Relaxed structures from a DFT study of a Si dangling bond (backed by three Si) near the interface of Al2O3/SiO2 on Si(001)

They can include metastable forms and reference structures, such as a clean host or a free molecule. Learned potentials proposed many of the starting structures, and made any amorphous part.

A periodic cell (Al42H3O119Si118, charge -1), relaxed in r2SCAN:
282
Lattice="10.8885 0 0 0 10.8885 0 -0.3053 0.1939 35.7492" pbc="T T T"
Si 7.101 7.1 0.096
Si 3.68 3.656 0.243
Si 1.093 6.572 0.307
Si 6.596 1.178 0.447
Si 9.258 9.391 0.413
Si 9.863 4.284 0.53
Si 2.104 1.902 0.58
Si 4.322 9.959 0.564
Si 5.48 8.164 1.532
Si 2.738 5.377 1.564
Si 8.175 5.524 1.591
Si 0.016 8.221 1.645
Si 0.201 2.738 1.741
Si 5.366 2.789 1.658
Si 8.147 0.027 1.779
Si 2.88 0.192 1.992
Si 4.094 6.804 2.903
Si 9.607 1.403 3.02
Si 6.81 4.14 2.954
Si 9.535 6.861 3.038
Si 1.395 9.584 3.035
Si 1.428 4.174 3.116
Si 6.792 9.505 3.067
Si 4.258 1.491 3.28
Si 8.208 2.782 4.337
Si 5.464 5.496 4.343
Si 2.77 8.178 4.339
Si 0.031 0.039 4.414
Si -0.007 5.488 4.423
Si 8.189 8.2 4.422
Si 2.791 2.837 4.495
Si 5.524 10.875 4.508
Si 1.4 6.845 5.742
Si 1.401 1.416 5.771
Si 6.907 1.4 5.767
Si 9.533 4.115 5.777
Si 4.15 4.179 5.814
Si 6.818 6.834 5.755
Si 4.103 9.526 5.787
Si 9.559 9.571 5.777
Si 0.035 2.763 7.142
Si 5.516 2.759 7.109
Si 2.754 5.513 7.15
Si 8.177 5.485 7.128
Si 0.048 8.204 7.11
Si 2.748 10.923 7.122
Si 8.229 0.05 7.157
Si 5.474 8.182 7.151
Si 4.136 1.401 8.461
Si 9.588 1.391 8.52
Si 1.401 4.134 8.514
Si 6.827 4.131 8.493
Si 9.571 6.845 8.479
Si 4.101 6.852 8.528
Si 1.401 9.554 8.484
Si 6.851 9.562 8.503
Si 2.805 2.77 9.847
Si 8.213 2.789 9.819
Si 5.449 10.904 9.844
Si 0.039 5.513 9.878
Si 5.444 5.466 9.866
Si 2.742 8.215 9.883
Si 8.232 8.201 9.868
Si 0.055 10.885 9.859
Si 6.822 1.426 11.117
Si 1.462 1.352 11.151
Si 9.556 4.137 11.206
Si 6.823 6.831 11.186
Si 4.098 4.148 11.292
Si 1.394 6.878 11.288
Si 4.098 9.545 11.26
Si 9.628 9.518 11.271
Si 8.208 0.091 12.421
Si 0.121 2.745 12.427
Si 5.516 2.75 12.554
Si 8.149 5.485 12.569
Si 5.471 8.151 12.586
Si 2.735 10.908 12.625
Si 2.72 5.525 12.691
Si 0.081 8.182 12.773
Si 9.607 1.439 13.72
Si 6.865 9.633 13.756
Si 4.124 1.419 13.89
Si 1.286 4.088 13.948
Si 6.86 4.077 13.975
Si 9.495 6.731 14.036
Si 4.159 6.833 14.105
Si 1.46 9.625 14.19
Si 8.657 3.059 15.104
Si 8.379 8.514 15.105
Si 5.41 10.817 15.13
Si 2.916 2.953 15.183
Si 10.332 4.856 15.237
Si 10.563 10.829 15.245
Si 5.243 5.104 15.347
Si 3.202 8.545 15.448
O 9.593 9.536 15.438
O 4.019 4.067 15.637
O 4.392 9.636 15.632
H 6.055 0.528 16.328
O 8.279 2.222 16.492
O 2.321 2.356 16.59
H 10.723 5.161 16.643
O 7.686 8.34 16.593
O 10.445 0.674 16.718
O 5.8 5.374 16.856
O 2.938 8.162 17.046
Si 9.188 1.342 17.521
Si 8.076 7.83 18.048
O 7.884 6.245 18.085
Si 2.563 2.377 18.175
O 3.838 10.409 18.249
Si 6.502 5.419 18.294
O 8.328 0.285 18.378
Si 3.262 8.905 18.444
O 9.814 2.446 18.531
O 4.136 2.015 18.561
O 9.571 8.076 18.624
O 1.615 1.287 18.896
O 2.284 3.834 18.856
O 6.931 4.013 18.973
O 7.076 8.653 19.156
O 1.839 9.039 19.239
Si 4.325 0.605 19.327
O 5.669 6.15 19.429
O 4.204 8.275 19.552
Al 7.597 10.362 19.707
O 5.833 0.243 19.909
Si 9.934 2.721 20.091
Al 5.736 7.727 20.073
O 0.081 3.924 20.31
Si 9.673 8.02 20.253
Si 1.699 4.04 20.358
Al 1.527 1.024 20.593
Si 7.053 3.801 20.573
O 9.17 9.544 20.636
O 3.48 0.698 20.762
O 10.535 1.335 20.841
O 8.516 3.081 20.768
Si 1.551 8.777 20.779
O 8.911 6.795 20.889
O 0.257 7.874 20.864
O 5.881 2.818 21.047
O 2.144 5.429 20.957
O 7.794 0.461 21.322
O 2.136 2.674 21.252
Al 6.237 1.188 21.437
O 1.363 10.27 21.501
O 7.145 5.045 21.639
Al 9.486 10.969 21.664
O 6.057 7.976 21.761
O 2.519 8.155 21.94
Al 3.542 1.929 22.243
Al 8.794 5.625 22.158
Al 2.845 6.39 22.183
O 4.467 5.829 22.513
O 5.141 1.163 22.808
O 9.848 4.515 22.894
Al 6.253 5.96 23.054
Al 2.345 9.925 23.065
Al 5.567 8.634 23.258
O 10.009 10.858 23.268
O 2.577 0.827 23.381
O 4.047 9.552 23.511
O 3.347 3.166 23.556
O 8.058 6.437 23.556
O 2.321 5.831 23.79
Al 4.002 4.769 23.941
O 5.872 4.543 24.071
O 6.397 9.998 24.107
Al 4.926 11 24.185
O 0.493 2.473 24.255
O 5.794 7.276 24.306
Al 10.102 3.746 24.388
Al 10.182 1.159 24.49
Al 2.196 2.192 24.53
O -0.158 7.533 24.459
O 1.664 9.422 24.625
Al 8.999 7.205 24.803
O 8.949 2.356 24.901
Al 1.028 6.289 24.853
O 8.828 8.946 25.035
Al -0.148 9.269 25.226
O -0.073 4.977 25.428
Al 7.322 9.623 25.566
O -0.11 0.16 25.735
O 4.092 4.716 25.719
Al 3.123 9.393 25.708
Al 5.93 4.256 25.808
O 4.151 10.944 25.763
O 3.745 7.772 25.922
O 5.775 2.314 25.988
Al 5.387 7.202 26.035
Al 7.631 2.131 26.228
O 2.665 2.181 26.232
O 7.701 0.239 26.331
O 7.611 3.933 26.38
O 1.472 6.572 26.54
O 8.846 6.753 26.528
O 6.228 8.673 26.646
O 6.282 5.853 26.732
Al 4.323 1.721 26.856
O -0.158 9.066 27.04
Al 0.271 5.355 27.219
Al 3.333 4.695 27.275
Al 7.98 5.387 27.34
O 2.484 9.207 27.359
Al 0.171 10.986 27.474
O 1.644 4.23 27.56
Al 2.609 7.443 27.576
O -0.07 2.072 27.692
Al 9.597 7.934 27.746
O 9.651 4.515 27.827
Al 1.651 2.417 27.88
O 8.1 1.914 27.975
O 4.183 3.317 28.023
O 3.899 6.214 27.97
O 1.763 0.578 28.071
Al 8.123 10.97 28.084
O 8.18 8.911 28.249
O 4.359 0.703 28.426
Al 9.466 2.864 28.445
O 10.564 6.624 28.499
Al 6.398 8.761 28.456
Al 3.025 10.359 28.528
O 9.785 10.851 28.719
O 4.634 9.029 28.908
O 6.668 10.719 29.018
O 8.085 5.756 29.335
O 6.036 7.13 29.431
O 2.311 7.231 29.438
Si 5.468 0.701 29.734
O 2.24 2.712 29.665
Al 9.911 5.301 29.686
Al 4.134 6.722 29.706
Al 4.018 3.265 29.813
O 9.366 3.55 30.066
O 5.355 2.207 30.242
O 0.811 4.837 30.242
O 2.827 9.879 30.229
O 4.114 5.025 30.442
Si 9.966 10.748 30.369
Si 7.113 6.469 30.473
Si 4.312 9.237 30.544
O 0.578 0.175 30.706
O 9.705 9.2 30.692
Al 1.237 6.721 30.789
O 8.94 0.917 30.935
Si 1.384 3.434 30.934
O 10.254 6.625 31.017
O 5.149 10.553 30.964
O 4.335 7.809 31.196
O 7.855 7.661 31.27
Al 9.441 2.5 31.496
Si 9.405 7.909 31.586
Al 1.703 10.125 31.558
O 6.602 5.59 31.733
O 0.275 2.678 31.757
O 2.755 3.57 31.874
O 1.2 8.412 31.936
Si 3.395 5.065 32.016
O 2.226 6.104 32.068
O 8.301 2.871 32.674
O 2.65 10.956 32.717
O 4.487 5.307 33.131
O 9.824 8.075 33.136
Si 6.068 5.558 33.315
Si 0.514 8.377 33.466
O 0.661 9.923 33.908
Si 7.761 3.12 34.13
O 6.662 4.3 34.078
Si 2.035 10.806 34.188
O 6.338 6.818 34.308
O 1.144 7.389 34.553
O 7.039 1.852 34.821
O 1.575 1.288 34.879
O 9.001 3.614 35.029
H 9.485 10.322 35
O 3.008 9.837 35.057
O 7.893 8.468 35.561
O 5.173 0.265 35.712
O 10.557 5.628 35.67

A periodic cell (Al42H3O119Si118, net moment 1 μB), relaxed in r2SCAN:
282
Lattice="10.8885 0 0 0 10.8885 0 -0.3053 0.1939 35.7492" pbc="T T T"
Si 7.09 7.099 0.079
Si 1.072 6.591 0.275
Si 6.631 1.15 0.421
Si 9.252 9.388 0.381
Si 9.855 4.288 0.507
Si 4.329 9.959 0.544
Si 2.018 1.818 0.588
Si 3.61 3.585 0.564
Si 5.493 8.177 1.526
Si 2.712 5.474 1.597
Si 8.184 5.539 1.577
Si 0.012 8.231 1.623
Si 0.171 2.743 1.743
Si 5.468 2.755 1.704
Si 8.163 0.015 1.771
Si 2.884 0.168 1.992
Si 4.126 6.838 2.926
Si 9.605 1.394 3.027
Si 6.851 4.171 2.977
Si 9.546 6.868 3.025
Si 1.391 9.575 3.036
Si 1.437 4.159 3.117
Si 6.803 9.508 3.063
Si 4.251 1.482 3.285
Si 8.228 2.788 4.349
Si 0.04 0.039 4.418
Si 0.012 5.502 4.414
Si 5.478 5.507 4.357
Si 2.778 8.192 4.351
Si 8.204 8.205 4.418
Si 2.804 2.84 4.508
Si 5.543 10.883 4.507
Si 1.414 6.851 5.746
Si 1.409 1.417 5.775
Si 6.919 1.41 5.772
Si 9.559 4.124 5.777
Si 4.164 4.187 5.822
Si 6.837 6.846 5.76
Si 4.116 9.541 5.789
Si 9.568 9.574 5.779
Si 2.761 0.043 7.127
Si 0.051 2.77 7.146
Si 5.53 2.767 7.114
Si 8.198 5.493 7.127
Si 0.059 8.21 7.112
Si 8.242 0.056 7.157
Si 2.767 5.522 7.154
Si 5.49 8.195 7.152
Si 4.15 1.408 8.465
Si 9.6 1.398 8.519
Si 1.415 4.143 8.516
Si 6.846 4.138 8.492
Si 4.117 6.863 8.528
Si 9.585 6.853 8.482
Si 1.414 9.559 8.484
Si 6.864 9.572 8.506
Si 2.821 2.781 9.846
Si 8.228 2.794 9.82
Si 5.463 10.913 9.848
Si 0.052 5.521 9.88
Si 5.462 5.476 9.864
Si 2.757 8.222 9.882
Si 8.244 8.21 9.869
Si 0.068 10.892 9.856
Si 1.476 1.363 11.144
Si 6.835 1.437 11.121
Si 9.568 4.144 11.206
Si 6.837 6.84 11.187
Si 4.116 4.157 11.29
Si 1.41 6.884 11.286
Si 9.64 9.527 11.268
Si 4.113 9.551 11.259
Si 8.22 0.099 12.422
Si 0.134 2.753 12.422
Si 5.532 2.762 12.561
Si 8.161 5.491 12.569
Si 5.483 8.157 12.588
Si 2.75 10.921 12.614
Si 2.736 5.53 12.688
Si 0.095 8.19 12.763
Si 9.619 1.45 13.716
Si 6.88 9.638 13.755
Si 4.138 1.424 13.887
Si 1.3 4.092 13.943
Si 6.873 4.092 13.986
Si 9.515 6.736 14.026
Si 4.169 6.839 14.105
Si 1.469 9.642 14.168
Si 8.672 3.068 15.107
Si 8.399 8.516 15.095
Si 5.42 10.818 15.13
Si 2.925 2.953 15.183
Si 10.35 4.865 15.234
Si 10.576 10.84 15.238
Si 5.25 5.115 15.364
Si 3.197 8.558 15.425
O 9.615 9.539 15.411
O 4.027 4.071 15.623
O 4.399 9.634 15.616
H 6.061 0.528 16.329
O 8.294 2.222 16.486
O 2.329 2.355 16.584
H -0.141 5.178 16.636
O 7.715 8.331 16.577
O 10.456 0.677 16.709
O 5.782 5.38 16.879
O 2.886 8.187 17.009
Si 9.2 1.341 17.521
Si 8.092 7.818 18.038
O 7.893 6.233 18.061
Si 2.57 2.371 18.173
O 3.84 10.401 18.233
Si 6.511 5.417 18.31
O 8.339 0.279 18.367
Si 3.238 8.906 18.414
O 9.825 2.446 18.527
O 4.142 2.005 18.553
O 9.585 8.055 18.621
O 1.62 1.28 18.886
O 2.293 3.827 18.852
O 6.937 4.005 18.977
O 7.085 8.652 19.122
O 1.831 9.053 19.233
Si 4.33 0.593 19.315
O 5.712 6.151 19.463
O 4.186 8.223 19.476
Al 7.608 10.35 19.698
O 5.838 0.231 19.891
Al 5.728 7.757 20.041
Si 9.948 2.716 20.089
O 0.097 3.917 20.31
Si 9.685 8.005 20.251
Si 1.715 4.029 20.359
Al 1.532 1.008 20.583
Si 7.061 3.785 20.576
O 9.183 9.531 20.627
O 3.483 0.677 20.751
O 10.544 1.324 20.834
O 8.531 3.078 20.765
Si 1.56 8.77 20.773
O 8.92 6.784 20.892
O 0.272 7.856 20.861
O 2.173 5.413 20.96
O 5.893 2.8 21.05
O 2.148 2.657 21.246
O 7.804 0.453 21.305
Al 6.241 1.163 21.427
O 1.365 10.258 21.503
O 7.158 5.023 21.653
O 6.03 8.123 21.698
Al 9.493 10.958 21.657
O 2.545 8.153 21.926
Al 3.547 1.908 22.238
Al 8.815 5.604 22.153
Al 2.876 6.385 22.176
O 4.5 5.825 22.524
O 5.14 1.131 22.796
O 9.873 4.499 22.892
Al 6.281 5.897 23.087
Al 2.346 9.908 23.066
Al 5.574 8.637 23.245
O 10.004 10.847 23.264
O 2.588 0.806 23.383
O 3.352 3.145 23.554
O 8.075 6.4 23.562
O 4.036 9.52 23.583
O 2.34 5.82 23.783
Al 4.002 4.75 23.94
O 5.874 4.5 24.089
O 6.404 9.995 24.105
Al 4.934 10.996 24.195
O 0.501 2.446 24.256
O 5.829 7.268 24.279
Al 10.117 3.724 24.383
Al 10.185 1.136 24.493
Al 2.203 2.17 24.531
O -0.145 7.504 24.468
O 1.662 9.397 24.621
Al 1.044 6.261 24.849
Al 9.014 7.18 24.804
O 8.958 2.343 24.908
O 8.842 8.922 25.033
Al -0.135 9.245 25.233
O -0.055 4.948 25.43
Al 7.336 9.608 25.55
O 4.087 4.692 25.719
Al 3.153 9.359 25.667
O -0.11 11.025 25.741
Al 5.92 4.224 25.826
O 4.162 10.933 25.775
O 3.769 7.732 25.922
O 5.778 2.285 25.982
Al 5.419 7.19 26.006
Al 7.635 2.109 26.224
O 2.665 2.162 26.238
O 7.713 0.218 26.326
O 7.602 3.907 26.396
O 1.494 6.535 26.541
O 8.858 6.727 26.53
O 6.248 8.656 26.634
O 6.286 5.838 26.725
Al 4.326 1.688 26.843
O -0.146 9.042 27.049
Al 0.279 5.33 27.219
Al 3.323 4.672 27.269
Al 7.982 5.366 27.334
O 2.505 9.184 27.328
Al 0.177 10.96 27.48
O 1.643 4.2 27.584
Al 2.638 7.421 27.558
O -0.062 2.046 27.71
Al 9.607 7.908 27.748
O 9.652 4.498 27.827
Al 1.658 2.389 27.894
O 8.101 1.891 27.975
O 4.194 3.298 28.009
O 3.899 6.172 27.989
O 1.77 0.552 28.082
Al 8.124 10.949 28.077
O 8.187 8.873 28.26
O 4.369 0.688 28.426
Al 9.466 2.844 28.436
Al 6.408 8.729 28.445
O 10.575 6.599 28.509
Al 3.045 10.331 28.498
O 9.779 10.824 28.721
O 4.647 9.006 28.894
O 6.676 10.692 29.017
O 8.084 5.731 29.354
O 6.034 7.1 29.439
O 2.316 7.218 29.432
Si 5.478 0.677 29.729
O 2.267 2.699 29.703
Al 9.907 5.277 29.683
Al 4.127 6.687 29.715
Al 4.046 3.24 29.784
O 9.362 3.528 30.057
O 5.372 2.185 30.243
O 2.84 9.858 30.205
O 0.807 4.813 30.262
Si 9.948 10.728 30.369
O 4.1 4.979 30.471
Si 7.106 6.443 30.483
Si 4.323 9.212 30.526
O 9.683 9.185 30.714
O 0.563 11.048 30.692
Al 1.232 6.686 30.759
O 8.923 0.892 30.947
Si 1.378 3.409 30.959
O 10.259 6.61 31.021
O 5.152 10.53 30.96
O 4.34 7.79 31.194
O 7.853 7.612 31.308
Al 9.426 2.48 31.48
Al 1.709 10.116 31.508
Si 9.403 7.884 31.595
O 6.553 5.572 31.743
O 0.255 2.643 31.757
O 1.197 8.43 31.94
O 2.681 3.579 31.972
Si 3.369 5.047 32.031
O 2.242 6.135 32.057
O 8.284 2.893 32.651
O 2.617 10.945 32.702
O 9.83 8.051 33.149
O 4.447 5.249 33.185
Si 6.032 5.538 33.317
Si 0.517 8.376 33.455
O 0.646 9.902 33.972
Si 7.758 3.126 34.108
O 6.646 4.295 34.104
Si 2.02 10.787 34.169
O 6.299 6.805 34.314
O 1.163 7.376 34.536
O 7.054 1.844 34.803
O 1.583 1.294 34.853
O 9.001 3.609 35.014
O 3.017 9.845 35.043
H 9.46 10.329 34.968
O 7.881 8.465 35.544
O 5.174 0.276 35.701
O 10.57 5.616 35.658

A periodic cell (Al42H3O119Si118, charge +1), relaxed in r2SCAN:
282
Lattice="10.8885 0 0 0 10.8885 0 -0.3053 0.1939 35.7492" pbc="T T T"
Si 7.058 7.121 0.061
Si 1.022 6.634 0.243
Si 6.602 1.169 0.416
Si 9.218 9.422 0.356
Si 9.826 4.3 0.49
Si 4.307 9.974 0.537
Si 1.93 1.784 0.604
Si 3.48 3.57 0.88
Si 5.486 8.202 1.531
Si 2.709 5.609 1.577
Si 8.163 5.556 1.555
Si 10.868 8.26 1.607
Si 0.113 2.74 1.739
Si 8.143 0.041 1.77
Si 5.453 2.762 1.773
Si 2.862 0.169 2.002
Si 9.594 1.381 3.046
Si 6.87 4.187 2.991
Si 4.152 6.866 2.957
Si 9.562 6.85 3.001
Si 1.385 9.561 3.037
Si 1.514 4.09 3.064
Si 6.829 9.493 3.062
Si 4.254 1.425 3.328
Si 0.046 0.028 4.424
Si 8.236 2.788 4.361
Si 0.065 5.495 4.379
Si 5.491 5.505 4.373
Si 2.784 8.203 4.369
Si 8.236 8.181 4.415
Si 2.834 2.806 4.542
Si 5.578 10.849 4.527
Si 1.433 6.843 5.745
Si 1.408 1.405 5.79
Si 6.928 1.41 5.782
Si 9.599 4.12 5.756
Si 4.175 4.186 5.835
Si 6.851 6.849 5.765
Si 4.127 9.536 5.808
Si 9.576 9.565 5.783
Si 2.774 0.041 7.14
Si 5.54 2.762 7.125
Si 8.228 5.495 7.117
Si 0.064 8.201 7.115
Si 8.251 0.051 7.163
Si 0.059 2.765 7.156
Si 2.777 5.519 7.165
Si 5.5 8.189 7.165
Si 4.162 1.404 8.476
Si 9.611 1.387 8.525
Si 1.427 4.138 8.523
Si 6.874 4.133 8.485
Si 9.599 6.846 8.49
Si 4.132 6.853 8.539
Si 1.43 9.545 8.486
Si 6.876 9.568 8.514
Si 8.241 2.785 9.826
Si 2.833 2.777 9.854
Si 0.065 5.515 9.888
Si 5.485 5.467 9.865
Si 2.771 8.213 9.891
Si 8.256 8.205 9.876
Si 0.081 10.881 9.858
Si 5.475 10.907 9.857
Si 1.488 1.355 11.145
Si 6.846 1.433 11.127
Si 9.578 4.138 11.209
Si 6.85 6.834 11.193
Si 4.133 4.151 11.292
Si 1.422 6.879 11.293
Si 4.124 9.546 11.265
Si 9.653 9.52 11.273
Si 8.233 0.093 12.426
Si 0.144 2.746 12.423
Si 5.544 2.757 12.569
Si 8.174 5.485 12.574
Si 5.492 8.15 12.594
Si 2.761 10.917 12.618
Si 2.751 5.524 12.692
Si 0.107 8.185 12.771
Si 9.63 1.447 13.717
Si 6.891 9.633 13.756
Si 4.149 1.418 13.892
Si 1.311 4.086 13.942
Si 6.884 4.089 13.991
Si 9.527 6.729 14.031
Si 4.178 6.834 14.11
Si 1.479 9.641 14.171
Si 8.684 3.064 15.112
Si 8.409 8.51 15.099
Si 5.433 10.812 15.136
Si 2.932 2.945 15.187
Si 10.363 4.859 15.238
Si 10.586 10.838 15.244
Si 5.259 5.11 15.371
Si 3.203 8.555 15.43
O 9.63 9.532 15.393
O 4.035 4.066 15.609
O 4.41 9.626 15.606
H 6.076 0.522 16.332
O 8.301 2.215 16.481
O 2.33 2.352 16.581
H -0.12 5.175 16.636
O 7.725 8.332 16.575
O 10.459 0.672 16.709
O 5.784 5.371 16.883
O 2.884 8.186 17.005
Si 9.201 1.335 17.527
O 7.898 6.23 18.046
Si 8.096 7.815 18.04
Si 2.572 2.367 18.175
O 3.843 10.395 18.227
Si 6.52 5.414 18.315
O 8.338 0.27 18.36
Si 3.236 8.903 18.415
O 4.144 1.998 18.545
O 9.823 2.443 18.528
O 9.59 8.051 18.619
O 2.296 3.825 18.846
O 1.619 1.276 18.881
O 6.945 4.001 18.977
O 7.086 8.649 19.115
O 1.829 9.051 19.23
Si 4.332 0.588 19.313
O 5.723 6.151 19.464
O 4.183 8.21 19.468
Al 7.609 10.346 19.699
O 5.84 0.227 19.887
Al 5.728 7.759 20.038
Si 9.951 2.715 20.092
O 0.1 3.917 20.303
Si 9.688 8.003 20.251
Si 1.718 4.029 20.355
Al 1.533 1.006 20.581
Si 7.065 3.781 20.579
O 9.184 9.529 20.621
O 3.483 0.673 20.745
O 10.546 1.323 20.832
O 8.535 3.076 20.768
Si 1.559 8.768 20.772
O 8.916 6.783 20.887
O 0.273 7.852 20.862
O 5.894 2.796 21.047
O 2.178 5.413 20.953
O 2.151 2.656 21.239
O 7.807 0.452 21.3
Al 6.243 1.159 21.425
O 1.363 10.257 21.499
O 7.16 5.021 21.653
O 6.025 8.148 21.688
Al 9.495 10.955 21.655
O 2.549 8.156 21.923
Al 3.548 1.907 22.234
Al 8.817 5.604 22.151
Al 2.879 6.386 22.172
O 4.503 5.828 22.52
O 5.139 1.127 22.791
O 9.881 4.503 22.888
Al 6.284 5.891 23.086
Al 2.342 9.907 23.062
Al 5.571 8.639 23.24
O 10.005 10.841 23.262
O 2.589 0.804 23.378
O 3.352 3.144 23.55
O 8.076 6.396 23.562
O 4.03 9.515 23.601
O 2.341 5.819 23.778
Al 4 4.749 23.935
O 5.871 4.496 24.085
O 6.403 9.997 24.097
O 0.5 2.443 24.249
Al 4.934 10.998 24.193
O 5.832 7.268 24.271
Al 10.118 3.721 24.377
Al 10.185 1.133 24.488
Al 2.201 2.169 24.526
O -0.143 7.501 24.469
O 1.658 9.396 24.617
Al 1.042 6.255 24.844
Al 9.016 7.179 24.802
O 8.957 2.341 24.9
O 8.844 8.919 25.033
Al -0.134 9.243 25.232
O -0.054 4.941 25.431
Al 7.337 9.608 25.539
Al 3.159 9.356 25.648
O 4.086 4.692 25.715
O -0.114 11.024 25.74
Al 5.918 4.222 25.82
O 4.163 10.937 25.774
O 3.772 7.726 25.92
O 5.776 2.288 25.977
Al 5.424 7.189 25.996
Al 7.633 2.109 26.21
O 2.661 2.164 26.234
O 7.709 0.218 26.316
O 7.603 3.907 26.385
O 1.494 6.529 26.538
O 8.865 6.726 26.532
O 6.25 8.656 26.624
O 6.287 5.838 26.721
Al 4.323 1.688 26.833
O -0.145 9.044 27.053
Al 0.278 5.329 27.217
Al 3.317 4.671 27.262
Al 7.98 5.366 27.319
O 2.507 9.185 27.311
Al 2.647 7.422 27.538
Al 0.175 10.959 27.476
O 1.64 4.199 27.594
O -0.063 2.048 27.707
Al 9.609 7.909 27.749
O 9.646 4.503 27.831
Al 1.657 2.388 27.892
O 8.093 1.893 27.965
O 4.186 3.296 28.005
O 3.899 6.166 27.988
O 1.768 0.553 28.082
Al 8.117 10.953 28.064
O 8.186 8.869 28.26
O 4.369 0.692 28.421
Al 9.459 2.843 28.423
Al 6.407 8.729 28.432
O 10.577 6.598 28.521
Al 3.049 10.332 28.477
O 9.768 10.835 28.716
O 4.647 9.007 28.881
O 6.675 10.693 29.013
O 8.078 5.73 29.366
O 6.029 7.103 29.435
O 2.314 7.219 29.42
Si 5.476 0.678 29.722
O 2.266 2.698 29.723
Al 9.888 5.269 29.677
Al 4.12 6.684 29.709
Al 4.045 3.237 29.772
O 9.349 3.517 30.051
O 5.368 2.185 30.245
O 2.842 9.863 30.187
O 0.792 4.804 30.261
Si 9.937 10.729 30.36
O 4.082 4.973 30.479
Si 7.099 6.452 30.48
Si 4.323 9.211 30.511
O 0.55 0.179 30.679
Al 1.217 6.653 30.712
O 9.69 9.179 30.695
O 8.908 0.875 30.965
Si 1.362 3.402 30.968
O 10.257 6.608 31.03
O 5.147 10.529 30.954
O 4.337 7.793 31.186
O 7.85 7.612 31.318
Al 9.406 2.472 31.471
Al 1.711 10.14 31.474
Si 9.402 7.889 31.585
O 6.523 5.591 31.743
O 0.231 2.643 31.767
O 2.637 3.6 32.01
Si 3.341 5.059 32.028
O 2.23 6.165 32.037
O 1.196 8.482 31.953
O 8.256 2.894 32.643
O 2.591 10.966 32.693
O 9.82 8.082 33.145
O 4.416 5.245 33.2
Si 6 5.56 33.306
Si 0.505 8.416 33.442
O 0.629 9.922 34.029
Si 7.737 3.153 34.093
O 6.646 4.34 34.113
Si 2.01 10.797 34.157
O 6.253 6.83 34.312
O 1.143 7.394 34.521
O 7.01 1.893 34.816
O 1.621 1.323 34.852
H 9.423 10.358 34.941
O 8.992 3.605 35.006
O 3.015 9.857 35.033
O 7.857 8.483 35.541
O 5.162 0.285 35.709
O 10.576 5.607 35.664
